Relaxed point defects in PbSn3Hg4Li8Te16 (Pm)

Each is one defect in a periodic cell, named by the atoms that it adds and removes. Nearby atoms may have rearranged, and its site needn't be the most stable one. Unless it was free, the lattice is the bulk crystal's, which may come from another functional.

One interstitial Cu atom (CuHg8Li16Pb2Sn6Te32), relaxed in r2SCAN+rVV10 with the lattice free:
65
Lattice="-0.001 -9.0372 -7.4149 0.0129 9.0547 -7.4362 15.5221 -0.0143 22.2642" pbc="T T T"
Pb 1.243 0.006 -11.088
Te 1.18 4.575 -8.429
Te 1.234 -4.552 -8.268
Te 1.43 0.046 -8.194
Li 2.569 2.416 -7.491
Li 2.511 -2.31 -7.384
Te 2.827 2.678 -4.801
Te 2.677 -6.771 -4.691
Te 2.572 -2.276 -4.665
Te 6.394 -0.005 -4.618
Te 2.641 6.732 -4.65
Pb 1.31 0.297 -3.978
Hg 1.138 -4.604 -3.931
Li 5.15 -2.259 -3.728
Li 5.3 2.298 -3.701
Hg 1.07 4.586 -3.665
Li 0.002 -2.197 -2.315
Te 5.148 -6.759 -1.001
Te 5.075 -2.325 -0.979
Te 1.426 -0.07 -1.009
Te 9.178 -0.026 -0.996
Te 5.1 2.29 -0.973
Te 5.099 6.733 -0.981
Hg 6.525 -0.026 -0.062
Sn 6.473 -4.526 -0.04
Li 2.491 2.211 0.001
Sn 6.466 4.517 -0.038
Li 2.513 -2.329 0.078
Te 6.364 -4.498 2.725
Te 10.343 2.223 2.727
Te 6.279 4.523 2.722
Te 10.534 -2.235 2.802
Te 6.455 -0.059 2.788
Hg 9.001 -4.516 3.663
Li 5.207 -2.274 3.724
Sn 9.056 -0.024 3.691
Li 5.277 2.218 3.684
Hg 8.912 4.523 3.669
Te 12.92 -2.281 6.375
Te 9.061 -4.547 6.517
Te 9.192 -0.012 6.452
Te 12.822 2.318 6.457
Te 9.081 4.546 6.509
Li 10.235 -6.803 7.424
Li 10.29 -2.293 7.362
Hg 6.539 -0.04 7.397
Li 10.234 2.279 7.421
Hg 14.424 0.205 7.498
Li 10.309 6.772 7.454
Te 10.344 -2.254 10.119
Te 13.983 -4.587 10.17
Te 14.037 0.015 10.246
Te 10.367 2.177 10.15
Te 13.936 4.574 10.205
Li 12.915 -2.286 11.098
Sn 8.997 -0.039 11.094
Li 12.875 -6.855 11.152
Li 12.897 2.258 11.196
Cu 12.937 6.719 11.196
Te 12.837 -2.286 13.84
Te 12.832 2.192 13.918
Sn 14.137 -4.497 14.843
Sn 14.127 4.447 14.818
Hg 14.308 -0.093 14.978
Te 13.947 -0.157 17.771
